Relaxed structures from a DFT study of Zn on Al's site in Al7BN8 (Cm)

They can include metastable forms and reference structures, such as a clean host or a free molecule. Learned potentials proposed many of the starting structures, and made any amorphous part.

A periodic cell (Al104B15N120Zn, atomic moments summing to 0.7 μB), relaxed in r2SCAN:
240
Lattice="9.7746 -9.1373 5.2844 -9.7746 -9.1373 -5.2844 4.8652 -9.1373 -10.5552" pbc="T T T"
Al 0.057 -22.854 -13.137
Al 0.065 -19.791 -13.133
N -1.85 -19.678 -13.07
Al 0.06 -16.784 -13.129
Al -4.841 -16.739 -13.12
Al 0.055 -13.703 -13.139
N -1.843 -16.927 -12.955
N 0.812 -21.324 -12.29
N 0.657 -18.287 -12.263
N -4.245 -15.226 -12.266
Al -2.408 -15.239 -12.251
N 0.806 -15.236 -12.294
B -2.435 -18.266 -12.243
N 2.966 -21.316 -10.677
N 2.967 -15.228 -10.677
N -1.917 -12.187 -10.682
N -1.916 -18.29 -10.644
Al -0.017 -18.28 -10.55
Al -4.903 -15.227 -10.55
Al 4.867 -15.226 -10.553
Al -0.016 -12.184 -10.559
N 3.104 -24.348 -10.544
Al 0.117 -21.32 -10.534
N 3.128 -18.274 -10.531
N -1.76 -15.231 -10.526
Al 0.118 -15.232 -10.535
N 3.128 -12.18 -10.535
N 5.368 -25.885 -9.619
Al 2.476 -22.869 -9.643
N 5.477 -22.813 -9.633
N 0.605 -19.775 -9.631
Al 2.484 -19.764 -9.643
N 5.486 -19.823 -9.635
N 0.604 -16.779 -9.636
Al 2.484 -16.785 -9.645
N -4.282 -16.725 -9.634
Al -2.4 -16.724 -9.637
N 5.487 -16.724 -9.635
N -4.281 -13.729 -9.635
Al -2.4 -13.737 -9.643
N 0.604 -13.681 -9.639
Al 2.486 -13.671 -9.646
N 5.488 -13.728 -9.635
N 0.606 -10.688 -9.64
Al 2.488 -10.69 -9.645
N 5.492 -10.625 -9.63
Al 4.942 -22.858 -7.853
Al 0.066 -19.81 -7.855
Al 4.948 -19.788 -7.856
Al 9.831 -19.813 -7.853
Al 4.951 -16.763 -7.856
Al 0.067 -16.74 -7.858
Al 9.831 -16.742 -7.854
Al -4.815 -13.689 -7.856
Al 0.068 -13.716 -7.86
Al 4.951 -13.692 -7.856
Al -4.813 -10.666 -7.862
Al 4.955 -10.664 -7.85
Al 0.071 -10.649 -7.861
N 3.026 -22.968 -7.797
N 7.911 -22.735 -7.801
N 7.913 -19.928 -7.797
N 3.031 -19.673 -7.799
N 3.033 -16.877 -7.802
N -1.851 -16.626 -7.796
N 7.915 -16.628 -7.797
N -1.85 -13.829 -7.8
N 7.915 -13.83 -7.795
N 3.034 -13.579 -7.802
N -6.733 -10.781 -7.808
N 3.035 -10.781 -7.801
N -1.844 -10.534 -7.804
N 3.015 -7.485 -7.781
N 0.653 -21.32 -6.989
Al 2.493 -21.32 -6.979
N 5.698 -21.323 -7.012
B 7.327 -21.326 -6.995
N 10.418 -21.327 -6.992
N 0.817 -18.274 -7.015
B 2.448 -18.274 -6.999
N 5.539 -18.277 -6.994
Al 7.38 -18.276 -6.978
N 10.583 -18.277 -7.014
N -4.065 -15.226 -7.017
B -2.435 -15.228 -6.998
N 0.655 -15.228 -6.997
Al 2.496 -15.228 -6.988
N 5.703 -15.228 -7.015
B 7.333 -15.228 -6.994
N 10.415 -15.229 -6.994
B -7.318 -12.175 -7
N -4.226 -12.177 -6.995
Al -2.384 -12.178 -6.984
N 0.821 -12.182 -7.019
B 2.451 -12.179 -7.002
N 5.539 -12.181 -6.992
Al 7.38 -12.182 -6.974
N -4.049 -9.134 -7.026
B -2.425 -9.134 -7.005
N 0.654 -9.14 -6.991
Al 2.493 -9.138 -6.975
N 5.698 -9.137 -6.997
N 2.977 -18.271 -5.402
N 12.74 -18.275 -5.398
N -1.908 -15.227 -5.401
N 7.864 -15.231 -5.397
N -6.788 -12.177 -5.402
N 2.978 -12.178 -5.405
N -1.904 -9.136 -5.401
N 2.972 -6.087 -5.39
N 3.131 -21.318 -5.253
Al 5.008 -21.319 -5.253
Al 0.126 -18.273 -5.257
Al 4.878 -18.274 -5.278
N 8.023 -18.275 -5.254
Al 9.902 -18.273 -5.251
Al -0.008 -15.226 -5.281
N 3.136 -15.225 -5.265
Al 5.013 -15.229 -5.258
Al 9.766 -15.23 -5.272
Al -4.885 -12.178 -5.277
N -1.744 -12.182 -5.26
Al 0.131 -12.181 -5.262
Al 4.878 -12.183 -5.277
N -6.57 -9.187 -5.3
Al -4.721 -9.147 -5.263
Al -0.005 -9.136 -5.276
Al 0.126 -6.089 -5.253
N 8.016 -12.185 -5.247
N 3.131 -9.135 -5.249
Al 5.008 -9.138 -5.247
N 0.611 -19.821 -4.358
Al 2.492 -19.824 -4.368
N 5.498 -19.771 -4.358
Al 7.38 -19.765 -4.364
Al -2.39 -16.783 -4.368
N 5.501 -16.778 -4.362
Al 7.383 -16.784 -4.364
N 0.612 -16.724 -4.363
Al 2.493 -16.713 -4.375
N 10.39 -16.725 -4.353
Al 12.279 -16.712 -4.358
N -4.27 -13.679 -4.36
Al -2.389 -13.67 -4.371
N 0.614 -13.729 -4.365
Al 2.494 -13.732 -4.383
N 5.501 -13.681 -4.361
Al 7.381 -13.677 -4.363
N -4.249 -10.694 -4.352
Al -2.376 -10.695 -4.363
Al -7.267 -10.608 -4.353
N 0.613 -10.635 -4.357
Al 2.495 -10.627 -4.365
N -4.27 -7.59 -4.355
Al -2.386 -7.581 -4.364
N 0.611 -7.639 -4.355
Al 2.492 -7.645 -4.362
N 0.611 -4.54 -4.354
Al 2.492 -4.531 -4.36
N 10.372 -13.729 -4.348
N 5.491 -10.69 -4.349
Al 7.372 -10.703 -4.349
Zn -7.284 -7.624 -4.34
Al 0.075 -16.757 -2.582
Al 9.853 -16.762 -2.575
Al 4.964 -16.741 -2.585
N 3.045 -13.81 -2.551
Al 0.072 -13.69 -2.588
Al 4.962 -13.717 -2.584
Al 9.839 -13.692 -2.57
Al 0.08 -10.671 -2.578
Al 4.957 -10.65 -2.573
Al 0.076 -7.601 -2.576
Al 4.957 -7.624 -2.573
Al 0.074 -4.576 -2.576
N -1.843 -16.875 -2.525
N 7.936 -16.877 -2.52
N 3.046 -16.615 -2.539
N -1.843 -13.577 -2.528
N 7.924 -13.581 -2.515
N -1.833 -10.786 -2.52
N 7.923 -10.789 -2.509
N 3.04 -10.531 -2.518
N 3.04 -7.736 -2.516
N -1.84 -7.491 -2.52
N -1.845 -4.695 -2.523
N 3.042 -4.438 -2.516
N 0.666 -18.265 -1.715
Al 2.507 -18.252 -1.706
Al -2.385 -15.224 -1.712
N 0.819 -15.22 -1.748
B 2.459 -15.204 -1.743
N 5.555 -15.231 -1.723
Al 7.395 -15.232 -1.701
N 10.587 -15.224 -1.724
B 12.215 -15.226 -1.704
B -2.425 -12.183 -1.72
N 0.664 -12.183 -1.715
Al 2.503 -12.181 -1.709
N 5.708 -12.185 -1.732
B 7.338 -12.186 -1.712
Al -2.372 -9.142 -1.702
N 0.826 -9.136 -1.735
B 2.456 -9.135 -1.717
N 5.545 -9.137 -1.712
Al 7.386 -9.139 -1.697
B -2.427 -6.094 -1.72
N 0.663 -6.088 -1.714
Al 2.503 -6.087 -1.699
Al -2.379 -3.045 -1.706
N 0.827 -3.04 -1.735
N 2.995 -15.152 -0.228
N 7.863 -12.186 -0.113
N 2.985 -9.139 -0.119
Al 0.005 -18.269 0.001
Al 0.115 -15.214 0.01
Al 4.888 -15.244 -0.011
N 8.024 -15.23 0.029
Al -0.002 -12.18 -0.001
N 3.14 -12.184 0.02
Al 5.019 -12.19 0.024
Al 9.764 -12.182 0.011
Al 0.137 -9.136 0.023
Al 4.885 -9.139 0.004
N 8.023 -9.138 0.028
N 3.142 -6.089 0.026
Al 5.02 -6.09 0.026
Al 0.142 -3.038 0.025
Al 2.484 -13.673 0.911
N 5.495 -13.743 0.921
Al 7.381 -13.742 0.917
Al 2.5 -10.693 0.915
N 5.501 -10.639 0.923
Al 7.384 -10.629 0.918
Al 2.502 -7.581 0.916
N 5.503 -7.641 0.922
Al 2.503 -4.598 0.918
Al 9.852 -10.642 2.707
N 7.933 -10.534 2.761
B 7.348 -9.136 3.561

A periodic cell (Al104B15N120Zn, charge +2, atomic moments summing to 0.7 μB), relaxed in r2SCAN:
240
Lattice="9.7746 -9.1373 5.2844 -9.7746 -9.1373 -5.2844 4.8652 -9.1373 -10.5552" pbc="T T T"
N -1.481 -15.929 -13.609
Al 0.077 -19.768 -13.137
Al -4.821 -16.734 -13.13
Al 0.096 -13.621 -13.107
N -1.884 -19.679 -13.032
N 0.805 -21.304 -12.295
N 0.609 -18.208 -12.312
N -4.202 -15.222 -12.292
N 0.886 -15.153 -12.279
Al -2.391 -14.974 -12.257
B -2.581 -18.712 -12.057
N 2.971 -21.318 -10.684
N -1.937 -18.335 -10.717
N 2.993 -15.214 -10.669
N 3.138 -24.344 -10.561
Al -0.008 -18.271 -10.582
Al -4.89 -15.219 -10.567
N -1.743 -15.231 -10.574
N -1.909 -12.131 -10.637
Al 0.117 -21.324 -10.538
N 3.12 -18.273 -10.548
Al 0.144 -15.209 -10.546
N 3.144 -12.163 -10.531
Al -0.009 -12.148 -10.548
Al 2.479 -22.87 -9.656
N 0.596 -19.763 -9.659
Al 2.484 -19.761 -9.657
N 0.594 -16.774 -9.663
Al 2.49 -16.778 -9.662
N -4.276 -16.726 -9.659
Al -2.407 -16.713 -9.676
N -4.262 -13.726 -9.656
Al 2.494 -13.655 -9.656
Al 2.477 -10.68 -9.656
N 5.349 -25.913 -9.639
N 5.521 -22.822 -9.638
N 5.5 -19.825 -9.642
N 5.496 -16.729 -9.645
Al -2.38 -13.716 -9.644
N 0.609 -13.661 -9.646
N 5.501 -13.725 -9.64
N 0.609 -10.66 -9.632
N 5.505 -10.626 -9.646
Al 4.937 -22.834 -7.854
Al 0.077 -19.806 -7.87
Al 4.953 -19.765 -7.861
Al 9.842 -19.771 -7.852
Al 4.952 -16.756 -7.87
Al 0.067 -16.737 -7.879
Al 9.834 -16.723 -7.863
Al -4.804 -13.687 -7.874
Al 0.073 -13.708 -7.869
Al 4.95 -13.699 -7.869
Al -4.807 -10.665 -7.87
Al 4.928 -10.706 -7.888
Al 0.07 -10.635 -7.863
N 3.042 -22.967 -7.813
N 7.925 -19.846 -7.794
N 3.032 -19.665 -7.819
N 3.032 -16.874 -7.822
N -1.85 -16.63 -7.837
N 7.92 -16.602 -7.805
N -1.843 -13.829 -7.812
N 7.928 -13.839 -7.814
N 3.035 -13.568 -7.813
N -6.723 -10.78 -7.837
N 3.036 -10.777 -7.811
N -1.841 -10.518 -7.8
N 3.051 -7.487 -7.789
N 7.937 -22.478 -7.674
N 0.663 -21.317 -7.011
Al 2.503 -21.315 -6.995
N 5.7 -21.288 -7.011
N 10.453 -21.26 -6.967
B 7.354 -21.22 -6.954
N 0.82 -18.269 -7.037
B 2.452 -18.275 -7.028
N 5.54 -18.255 -6.996
Al 7.381 -18.23 -6.976
N 10.591 -18.247 -7.017
N -4.059 -15.226 -7.035
B -2.434 -15.221 -7.019
N 0.657 -15.226 -7.015
Al 2.496 -15.225 -7.021
N 5.706 -15.223 -7.024
B 7.339 -15.234 -7.01
N 10.421 -15.215 -6.995
Al 7.375 -12.26 -6.969
B -7.304 -12.182 -7.017
N -4.22 -12.176 -7.007
Al -2.381 -12.173 -6.995
N 0.824 -12.174 -7.026
B 2.449 -12.175 -7.019
N 5.541 -12.189 -6.995
N 5.743 -9.191 -6.991
N -4.047 -9.13 -7.038
B -2.41 -9.136 -7.012
N 0.666 -9.127 -7.003
Al 2.496 -9.133 -6.989
N 2.986 -18.282 -5.429
N 12.731 -18.272 -5.411
N -1.905 -15.229 -5.421
N 7.86 -15.225 -5.404
N -6.776 -12.198 -5.411
N 2.986 -12.168 -5.418
N -1.861 -9.161 -5.42
N 2.989 -6.088 -5.407
N 3.144 -21.319 -5.273
Al 5.02 -21.302 -5.258
Al 0.125 -18.274 -5.281
Al 4.887 -18.266 -5.283
Al 9.904 -18.253 -5.255
N 8.023 -18.249 -5.25
Al -0.013 -15.228 -5.304
N 3.135 -15.225 -5.293
Al 5.015 -15.227 -5.273
Al 9.763 -15.225 -5.279
Al -4.877 -12.186 -5.291
N -1.746 -12.186 -5.269
Al 0.123 -12.175 -5.275
Al 4.88 -12.186 -5.278
N -6.533 -9.232 -5.335
Al -4.68 -9.149 -5.273
Al 0.024 -9.149 -5.288
N 3.127 -9.14 -5.259
Al 0.158 -6.078 -5.267
N 8.01 -12.198 -5.25
Al 4.984 -9.143 -5.223
Al 2.487 -16.737 -4.461
Al 2.484 -13.718 -4.455
N 0.623 -19.811 -4.373
Al 2.503 -19.833 -4.389
N 5.5 -19.754 -4.36
Al -2.392 -16.777 -4.383
N 5.491 -16.762 -4.351
Al 7.38 -16.77 -4.362
N 0.616 -16.724 -4.38
N 10.403 -16.709 -4.354
Al 12.289 -16.708 -4.369
N -4.266 -13.682 -4.372
Al -2.392 -13.675 -4.39
N 0.613 -13.729 -4.379
N 5.49 -13.686 -4.351
Al 7.378 -13.692 -4.358
N 10.377 -13.728 -4.356
Al -7.261 -10.651 -4.401
N -4.257 -10.699 -4.351
Al -2.372 -10.698 -4.373
N 5.498 -10.692 -4.351
N 0.622 -10.644 -4.356
Al 2.495 -10.632 -4.363
Zn -7.412 -7.847 -4.442
N -4.085 -7.644 -4.4
Al -2.25 -7.602 -4.389
N 0.612 -7.638 -4.363
Al 2.495 -7.642 -4.371
N 0.63 -4.53 -4.365
Al 2.509 -4.527 -4.376
Al 7.381 -19.73 -4.347
Al 7.373 -10.745 -4.315
Al -4.589 -7.506 -2.661
Al 0.055 -16.792 -2.612
Al 9.853 -16.752 -2.58
Al 4.976 -16.728 -2.573
N 3.014 -16.574 -2.572
N 3.011 -13.89 -2.567
Al -4.795 -13.71 -2.596
Al 0.047 -13.663 -2.612
Al 4.968 -13.73 -2.575
Al 9.846 -13.695 -2.577
Al 0.079 -10.665 -2.58
Al 4.957 -10.654 -2.569
Al 0.102 -7.597 -2.572
Al 4.965 -7.623 -2.585
Al 0.115 -4.569 -2.581
N -1.838 -16.862 -2.537
N 7.928 -16.859 -2.517
N -1.848 -13.572 -2.539
N 7.918 -13.584 -2.516
N -1.844 -10.774 -2.523
N 7.931 -10.791 -2.51
N 3.046 -10.564 -2.52
N 3.05 -7.748 -2.534
N -1.813 -7.472 -2.513
N -1.789 -4.664 -2.506
N 3.055 -4.438 -2.533
B 2.336 -15.234 -2.227
N 0.879 -15.228 -1.797
N 0.674 -18.267 -1.721
Al 2.508 -18.289 -1.729
Al -2.386 -15.219 -1.721
N 5.51 -15.223 -1.655
Al 7.389 -15.224 -1.689
N 10.609 -15.223 -1.738
B 12.231 -15.227 -1.716
B -2.426 -12.171 -1.725
N 0.659 -12.19 -1.719
Al 2.49 -12.201 -1.697
N 5.704 -12.192 -1.733
B 7.35 -12.19 -1.708
Al -2.377 -9.12 -1.716
N 0.838 -9.141 -1.741
B 2.463 -9.14 -1.718
N 5.551 -9.137 -1.727
Al 7.391 -9.132 -1.71
N 0.687 -6.085 -1.718
Al 2.524 -6.092 -1.714
B -2.368 -6.04 -1.703
Al -2.351 -3.014 -1.702
N 0.848 -3.032 -1.743
N 7.888 -12.168 -0.126
N 2.998 -9.141 -0.135
Al 0.138 -15.214 0.005
N 8.058 -15.205 0.022
Al 0.003 -12.178 0
N 3.158 -12.219 0.024
Al 5.049 -12.178 0.033
Al 9.787 -12.172 -0.007
Al 0.139 -9.137 0.015
Al 4.897 -9.129 -0.007
N 8.027 -9.126 0.012
Al 0.024 -6.087 -0.002
N 3.152 -6.099 0.011
Al 5.025 -6.091 0.01
Al 0.152 -3.045 0.01
Al 5.078 -15.244 0.129
Al 7.459 -13.709 0.938
Al 2.521 -10.671 0.91
N 5.51 -10.622 0.919
Al 7.394 -10.615 0.908
Al 2.511 -7.583 0.904
N 5.507 -7.633 0.915
Al 2.514 -4.612 0.897
N 3.36 -15.236 0.979
N 5.588 -13.681 0.965
Al 2.5 -13.542 1.114
Al 9.864 -10.646 2.689
N 7.949 -10.513 2.749
B 7.345 -9.128 3.555
Al 9.743 -9.153 5.262

A periodic cell (Al104B15N120Zn, charge -3), relaxed in r2SCAN:
240
Lattice="9.7746 -9.1373 5.2844 -9.7746 -9.1373 -5.2844 4.8652 -9.1373 -10.5552" pbc="T T T"
Al -4.843 -16.734 -13.152
Al 0.055 -19.765 -13.139
N -1.857 -19.668 -13.09
Al 0.035 -16.767 -13.138
Al 0.049 -13.703 -13.147
N -1.843 -16.905 -12.959
N 0.779 -21.271 -12.273
N 0.652 -18.26 -12.262
B -2.426 -18.238 -12.277
N -4.248 -15.221 -12.283
Al -2.405 -15.243 -12.279
N 0.811 -15.228 -12.298
N -1.918 -18.285 -10.658
N 2.983 -15.225 -10.674
N -1.92 -12.174 -10.701
N 3.103 -24.34 -10.615
N 2.964 -21.263 -10.624
Al -0.021 -18.263 -10.551
Al -4.904 -15.222 -10.571
Al -0.019 -12.189 -10.556
Al 0.116 -21.3 -10.529
N 3.13 -18.249 -10.523
N -1.77 -15.213 -10.546
Al 0.109 -15.224 -10.542
N 3.128 -12.201 -10.527
Al 2.489 -22.868 -9.689
N -4.291 -16.723 -9.659
Al -2.405 -16.72 -9.673
N -4.292 -13.719 -9.659
Al -2.41 -13.721 -9.674
N 5.326 -25.908 -9.64
N 5.479 -22.81 -9.646
N 0.598 -19.752 -9.62
N 5.495 -19.814 -9.643
Al 2.482 -19.736 -9.625
N 0.607 -16.763 -9.634
Al 2.485 -16.766 -9.636
N 5.507 -16.721 -9.633
N 0.608 -13.684 -9.636
Al 2.487 -13.682 -9.636
N 5.506 -13.729 -9.634
N 0.594 -10.701 -9.626
Al 2.481 -10.713 -9.629
N 5.495 -10.634 -9.644
Al 4.945 -22.854 -7.876
Al 4.957 -19.776 -7.866
Al 9.827 -19.824 -7.853
Al 4.962 -16.754 -7.855
Al 0.057 -16.725 -7.852
N -1.855 -16.645 -7.865
N -1.855 -13.794 -7.868
Al -4.824 -13.683 -7.876
Al 0.059 -13.719 -7.852
Al 4.963 -13.69 -7.856
Al -4.822 -10.664 -7.855
Al 0.064 -10.654 -7.85
Al 4.966 -10.662 -7.866
N 3.027 -22.966 -7.816
N 7.908 -22.724 -7.818
N 7.91 -19.926 -7.807
Al 0.062 -19.794 -7.846
N 3.038 -19.653 -7.789
N 3.042 -16.862 -7.795
N 7.935 -16.626 -7.795
N 7.933 -13.825 -7.793
N 3.042 -13.583 -7.796
N -6.737 -10.789 -7.824
N 3.039 -10.79 -7.792
N -1.848 -10.54 -7.794
N 3.007 -7.47 -7.789
N -4.097 -15.222 -7.071
B -2.437 -15.222 -7.069
N 0.656 -21.314 -6.996
Al 2.497 -21.317 -6.996
N 5.694 -21.315 -7.023
B 7.329 -21.317 -7.012
N 10.414 -21.339 -6.987
N 0.82 -18.264 -7.011
B 2.456 -18.266 -6.985
N 5.551 -18.269 -6.994
Al 7.398 -18.271 -6.978
N 10.545 -18.317 -6.996
N 0.642 -15.222 -6.969
Al 2.48 -15.222 -6.967
N 5.716 -15.223 -7.012
B 7.358 -15.221 -6.999
N 10.453 -15.223 -7.011
B -7.312 -12.171 -7.006
N -4.23 -12.179 -7.003
Al -2.386 -12.202 -6.964
N 0.824 -12.18 -7.014
B 2.459 -12.174 -6.991
N 5.55 -12.177 -6.995
Al 7.397 -12.171 -6.983
N -4.042 -9.132 -7.025
B -2.428 -9.143 -6.998
N 0.656 -9.136 -6.997
Al 2.496 -9.132 -6.989
N 5.691 -9.128 -7.013
N -1.946 -15.221 -5.623
N 2.993 -18.268 -5.403
N 12.721 -18.33 -5.355
N 7.889 -15.226 -5.402
N -6.777 -12.192 -5.412
N 2.996 -12.173 -5.408
N -1.898 -9.139 -5.403
N 2.97 -6.085 -5.398
N 3.128 -21.315 -5.266
Al 5.004 -21.308 -5.266
Al 0.112 -18.261 -5.252
Al 4.889 -18.265 -5.275
N 3.148 -15.222 -5.255
Al 5.02 -15.223 -5.254
Al 9.806 -15.227 -5.301
Al -4.865 -12.185 -5.271
Al 0.115 -12.183 -5.255
Al 4.892 -12.181 -5.278
N -6.589 -9.204 -5.324
Al -4.757 -9.139 -5.264
Al -0.007 -9.136 -5.28
N 3.129 -9.132 -5.258
Al 5.008 -9.137 -5.265
Al 0.127 -6.086 -5.259
N 8.02 -18.276 -5.244
Al 9.904 -18.281 -5.244
Al -0.08 -15.222 -5.219
N -1.752 -12.219 -5.237
N 8.012 -12.171 -5.243
N 0.611 -19.82 -4.367
Al 2.49 -19.819 -4.372
N 5.497 -19.768 -4.355
Al 7.379 -19.765 -4.356
N 5.519 -16.771 -4.36
Al 7.4 -16.774 -4.365
N 0.63 -16.739 -4.37
Al 2.491 -16.71 -4.359
N 10.399 -16.724 -4.362
Al 12.305 -16.708 -4.404
N -4.25 -13.681 -4.363
N 0.632 -13.705 -4.374
Al 2.491 -13.727 -4.374
N 5.52 -13.677 -4.361
Al 7.399 -13.675 -4.367
N 10.377 -13.72 -4.359
N -4.25 -10.682 -4.355
Al -2.377 -10.714 -4.354
N 5.492 -10.681 -4.351
Al -7.259 -10.609 -4.388
N 0.617 -10.627 -4.364
Al 2.495 -10.628 -4.369
Zn -7.296 -7.621 -4.367
N -4.264 -7.584 -4.359
Al -2.391 -7.583 -4.368
N 0.613 -7.634 -4.36
Al 2.494 -7.642 -4.369
N 0.611 -4.537 -4.36
Al 2.492 -4.529 -4.371
Al -2.319 -16.635 -4.28
Al -2.32 -13.807 -4.284
Al 7.375 -10.686 -4.345
Al 9.864 -16.758 -2.587
Al -0.015 -16.702 -2.604
Al 4.965 -16.738 -2.579
N 3.065 -13.791 -2.56
Al -4.763 -13.703 -2.583
Al -0.019 -13.745 -2.612
Al 4.965 -13.711 -2.584
Al 9.851 -13.688 -2.583
Al 0.072 -10.674 -2.582
Al 4.956 -10.642 -2.572
Al 0.082 -7.599 -2.579
Al 4.953 -7.622 -2.593
Al 0.082 -4.573 -2.578
N 7.947 -16.868 -2.522
N 3.065 -16.628 -2.541
N 7.937 -13.575 -2.518
N 7.921 -10.774 -2.498
N -1.83 -10.696 -2.519
N 3.04 -10.524 -2.523
N 3.038 -7.735 -2.53
N -1.833 -7.466 -2.521
N -1.836 -4.709 -2.523
N 3.038 -4.443 -2.535
N -1.896 -13.347 -2.417
Al -2.3 -15.219 -1.901
Al 2.488 -18.251 -1.709
N 0.647 -18.249 -1.739
N 0.858 -15.216 -1.731
B 2.462 -15.195 -1.702
N 5.566 -15.224 -1.723
Al 7.401 -15.225 -1.704
N 10.588 -15.22 -1.729
B 12.221 -15.233 -1.723
N 0.65 -12.199 -1.736
Al 2.487 -12.187 -1.719
N 5.715 -12.176 -1.735
B 7.344 -12.166 -1.707
B -2.427 -12.117 -1.697
Al -2.377 -9.101 -1.698
N 0.834 -9.132 -1.736
B 2.462 -9.134 -1.722
N 5.545 -9.128 -1.719
Al 7.389 -9.103 -1.679
B -2.417 -6.089 -1.734
N 0.674 -6.087 -1.716
Al 2.519 -6.086 -1.703
Al -2.38 -3.076 -1.701
N 0.831 -3.04 -1.737
N 3.018 -15.125 -0.211
N 7.87 -12.171 -0.117
N 3.001 -9.126 -0.124
Al 0.115 -15.226 -0.003
Al 4.873 -15.23 -0.009
N 8.029 -15.224 0.027
Al -0.005 -12.178 -0.016
N 3.14 -12.162 0.009
Al 5.016 -12.178 0.021
Al 9.765 -12.174 0.004
Al 0.141 -9.128 0.021
Al 4.914 -9.118 0.012
Al 0.017 -6.086 0.004
N 3.162 -6.089 0.017
Al 5.062 -6.085 0.012
Al 0.145 -3.042 0.023
N 8.017 -9.089 0.051
Al 2.496 -13.675 0.878
N 5.51 -13.727 0.919
Al 7.385 -13.73 0.915
Al 2.509 -10.681 0.901
N 5.505 -10.634 0.924
Al 7.391 -10.596 0.93
Al 2.531 -7.574 0.915
N 5.526 -7.628 0.921
Al 2.531 -4.598 0.913
Al 9.843 -10.635 2.703
Al 5.013 -7.606 2.701
N 7.934 -10.617 2.762
N 7.875 -7.958 2.873
B 7.343 -9.193 3.592
Al 9.761 -9.134 5.267
